Relaxed surfaces of CoCr2P3 (Pnma)

Miller indices refer to the conventional cell with roughly a = 15.6 Å, b = 3.2 Å, c = 5.9 Å. A slab's termination, or an adsorbate's site, needn't be the most stable one. Unless it was free, the lattice is the bulk crystal's, which may come from another functional.

A (011) slab (16 Co, 32 Cr and 48 P atoms), relaxed in r2SCAN:
96
Lattice="6.7569 0 0 0 15.7436 0 0 0 24.5838" pbc="T T F"
P 5.276 3.654 7.115
P 1.897 4.218 7.115
P 5.316 8.712 7.082
P 1.874 9.379 7.134
P 5.253 14.236 7.134
P 1.938 14.903 7.082
Cr 3.335 2.596 7.991
Cr 6.713 5.276 7.991
Cr 6.702 10.382 8.014
Cr 3.324 13.233 8.014
Co 3.414 7.918 8.058
Cr 3.841 10.356 8.074
Cr 0.463 13.259 8.074
Co 0.036 15.697 8.058
Cr 0.438 2.641 8.18
Cr 3.817 5.231 8.18
Co 0.415 7.928 8.188
Co 3.793 15.687 8.188
P 1.899 11.541 8.742
P 5.278 12.074 8.742
P 1.908 0.934 8.796
P 5.275 1.444 8.818
P 1.896 6.427 8.818
P 5.287 6.938 8.796
P 3.679 3.705 10.029
P 0.3 4.167 10.029
P 3.668 8.84 9.988
P 0.27 9.211 9.96
P 3.648 14.404 9.96
P 0.29 14.776 9.988
Cr 5.146 10.466 10.733
Cr 1.768 13.15 10.733
Co 5.233 0.02 10.802
Cr 1.776 2.543 10.815
Cr 5.154 5.328 10.815
Co 1.855 7.851 10.802
Co 5.477 7.879 10.904
Cr 2.135 10.421 10.922
Cr 5.514 13.194 10.922
Co 2.098 15.737 10.904
Cr 5.579 2.589 10.996
Cr 2.201 5.283 10.996
P 0.258 11.607 11.731
P 3.637 12.008 11.731
P 0.287 0.976 11.773
P 3.671 1.396 11.775
P 0.292 6.476 11.775
P 3.665 6.896 11.773
P 2.032 8.847 12.81
P 5.405 9.269 12.809
P 2.026 14.347 12.809
P 5.411 14.768 12.81
P 2.06 3.735 12.853
P 5.439 4.137 12.853
Cr 3.496 10.461 13.587
Cr 0.117 13.154 13.587
Co 3.599 0.007 13.68
Cr 0.183 2.55 13.662
Cr 3.562 5.322 13.662
Co 0.22 7.865 13.68
Cr 3.93 2.594 13.85
Cr 0.552 5.278 13.85
Co 3.843 7.892 13.782
Cr 0.543 10.415 13.768
Cr 3.922 13.2 13.768
Co 0.464 15.723 13.782
P 5.408 0.968 14.596
P 2.049 1.341 14.623
P 5.427 6.531 14.623
P 2.029 6.904 14.596
P 5.397 11.576 14.553
P 2.019 12.04 14.553
P 0.42 3.67 15.842
P 3.799 4.202 15.842
P 0.411 8.806 15.788
P 3.801 9.318 15.765
P 0.423 14.298 15.765
P 3.79 14.81 15.788
Co 1.904 0.056 16.394
Co 5.283 7.816 16.394
Cr 1.881 10.513 16.403
Cr 5.259 13.102 16.403
Co 5.663 0.046 16.526
Cr 5.236 2.484 16.511
Cr 1.857 5.388 16.511
Co 2.284 7.825 16.526
Cr 2.373 2.51 16.57
Cr 5.752 5.361 16.57
Cr 5.742 10.468 16.592
Cr 2.363 13.147 16.592
P 3.76 0.839 17.5
P 0.446 1.504 17.451
P 3.824 6.367 17.451
P 0.381 7.033 17.5
P 3.801 11.525 17.467
P 0.422 12.09 17.467

A (001) slab (16 Co, 32 Cr and 48 P atoms), relaxed in r2SCAN:
96
Lattice="6.4577 0 0 0 15.7436 0 0 0 25.3468" pbc="T T F"
P 0.821 3.762 7.025
P 4.05 3.762 7.025
P 0.838 14.436 7.199
P 4.067 14.436 7.199
P 0.829 8.577 7.296
P 4.058 8.577 7.296
Cr 2.437 5.242 7.943
Cr 5.666 5.242 7.943
Cr 2.436 10.265 8.059
Cr 5.665 10.265 8.059
Co 2.471 15.678 8.213
Co 5.7 15.678 8.213
Cr 2.454 2.591 8.339
Cr 5.683 2.591 8.339
Cr 2.455 13.171 8.439
Cr 5.684 13.171 8.439
Co 2.436 7.856 8.664
Co 5.665 7.856 8.664
P 0.859 1.002 9.2
P 4.087 1.002 9.2
P 0.831 6.438 9.26
P 4.06 6.438 9.26
P 0.837 11.558 9.25
P 4.066 11.558 9.25
P 2.4 4.157 10.078
P 5.629 4.157 10.078
P 2.441 9.343 10.239
P 5.67 9.343 10.239
P 2.413 14.78 10.168
P 5.642 14.78 10.168
Cr 0.802 2.583 10.885
Cr 4.031 2.583 10.885
Co 0.836 7.867 11.049
Co 4.065 7.867 11.049
Cr 0.845 13.189 10.961
Cr 4.074 13.189 10.961
Co 0.808 0.012 11.376
Co 4.037 0.012 11.376
Cr 0.803 5.29 11.388
Cr 4.032 5.29 11.388
Cr 0.829 10.504 11.499
Cr 4.057 10.504 11.499
P 2.427 1.45 12.225
P 5.656 1.45 12.225
P 2.453 6.891 12.242
P 5.682 6.891 12.242
P 2.461 12.079 12.295
P 5.689 12.079 12.295
P 0.768 3.665 13.052
P 3.997 3.665 13.052
P 0.775 8.852 13.105
P 4.004 8.852 13.105
P 0.802 14.293 13.122
P 4.031 14.293 13.122
Cr 2.4 5.239 13.848
Cr 5.629 5.239 13.848
Cr 2.426 10.454 13.959
Cr 5.655 10.454 13.959
Co 2.421 15.731 13.971
Co 5.65 15.731 13.971
Co 2.393 7.876 14.298
Co 5.622 7.876 14.298
Cr 2.384 2.555 14.386
Cr 5.613 2.555 14.386
Cr 2.427 13.16 14.461
Cr 5.655 13.16 14.461
P 0.788 6.4 15.108
P 4.017 6.4 15.108
P 0.815 0.964 15.179
P 4.044 0.964 15.179
P 0.829 11.586 15.269
P 4.058 11.586 15.269
P 2.392 4.186 16.097
P 5.621 4.186 16.097
P 2.397 9.305 16.087
P 5.626 9.305 16.087
P 2.37 14.742 16.147
P 5.599 14.742 16.147
Co 0.793 7.888 16.683
Co 4.022 7.888 16.683
Cr 0.774 2.572 16.908
Cr 4.003 2.572 16.908
Cr 0.775 13.153 17.007
Cr 4.003 13.153 17.007
Co 0.758 0.066 17.134
Co 3.987 0.066 17.134
Cr 0.792 5.478 17.288
Cr 4.021 5.478 17.288
Cr 0.791 10.501 17.403
Cr 4.02 10.501 17.403
P 2.39 1.307 18.147
P 5.619 1.307 18.147
P 2.399 7.167 18.051
P 5.628 7.167 18.051
P 2.408 11.982 18.322
P 5.637 11.982 18.322

A (101) slab (16 Co, 32 Cr and 48 P atoms), relaxed in r2SCAN:
96
Lattice="6.4577 0 0 3.1862 16.8171 0 0 0 25.5764" pbc="T T F"
P 2.433 7.797 7.265
P 5.661 7.797 7.265
Cr 2.475 0.875 7.897
Cr 5.704 0.875 7.897
Cr 4.047 9.45 7.972
Cr 7.276 9.45 7.972
P 2.448 11.199 8.184
P 5.677 11.199 8.184
P 4.048 13.543 8.219
P 7.277 13.543 8.219
Co 4.06 6.97 8.606
Co 7.289 6.97 8.606
Co 5.679 15.109 8.643
Co 8.908 15.109 8.643
P 2.405 3.021 8.764
P 5.634 3.021 8.764
P 4.067 16.487 9.162
P 7.296 16.487 9.162
Cr 4.033 4.523 9.666
Cr 7.262 4.523 9.666
Cr 5.666 12.88 9.837
Cr 8.895 12.88 9.837
P 2.44 6.318 9.93
P 5.669 6.318 9.93
Cr 0.776 1.812 10.154
Cr 4.005 1.812 10.154
P 4.016 8.465 10.16
P 7.245 8.465 10.16
Cr 2.428 10.221 10.274
Cr 5.657 10.221 10.274
P 5.606 15.006 10.809
P 8.835 15.006 10.809
P 4.045 11.66 11.204
P 7.274 11.66 11.204
Co 2.4 7.988 11.649
Co 5.629 7.988 11.649
Co 3.991 16.357 11.563
Co 7.22 16.357 11.563
P 2.426 1.182 11.835
P 5.655 1.182 11.835
P 0.759 3.583 11.8
P 3.988 3.583 11.8
Cr 2.393 5.324 11.971
Cr 5.622 5.324 11.971
Cr 4.039 13.82 12.139
Cr 7.268 13.82 12.139
P 2.402 9.995 12.685
P 5.631 9.995 12.685
P 4.013 6.822 12.891
P 7.241 6.822 12.891
Cr 2.376 2.998 13.437
Cr 5.605 2.998 13.437
Cr 4.022 11.493 13.605
Cr 7.251 11.493 13.605
P 3.989 15.635 13.741
P 7.217 15.635 13.741
P 5.656 13.234 13.776
P 8.885 13.234 13.776
Co 4.015 8.829 13.928
Co 7.244 8.829 13.928
Co 2.424 0.46 14.014
Co 5.653 0.46 14.014
P 2.37 5.157 14.372
P 5.598 5.157 14.372
P 0.809 1.812 14.767
P 4.038 1.812 14.767
Cr 3.987 6.596 15.303
Cr 7.216 6.596 15.303
P 2.399 8.352 15.417
P 5.628 8.352 15.417
Cr 5.639 15.005 15.423
Cr 8.867 15.005 15.423
P 3.975 10.499 15.646
P 7.203 10.499 15.646
Cr 0.749 3.937 15.74
Cr 3.977 3.937 15.74
Cr 2.382 12.294 15.91
Cr 5.611 12.294 15.91
P 2.348 0.33 16.414
P 5.577 0.33 16.414
P 4.01 13.797 16.812
P 7.239 13.797 16.812
Co 0.736 1.709 16.933
Co 3.965 1.709 16.933
Co 2.355 9.847 16.97
Co 5.584 9.847 16.97
P 2.367 3.274 17.358
P 5.595 3.274 17.358
P 3.967 5.618 17.393
P 7.196 5.618 17.393
Cr 2.368 7.368 17.605
Cr 5.597 7.368 17.605
Cr 3.94 15.942 17.679
Cr 7.169 15.942 17.679
P 3.982 9.02 18.312
P 7.211 9.02 18.312
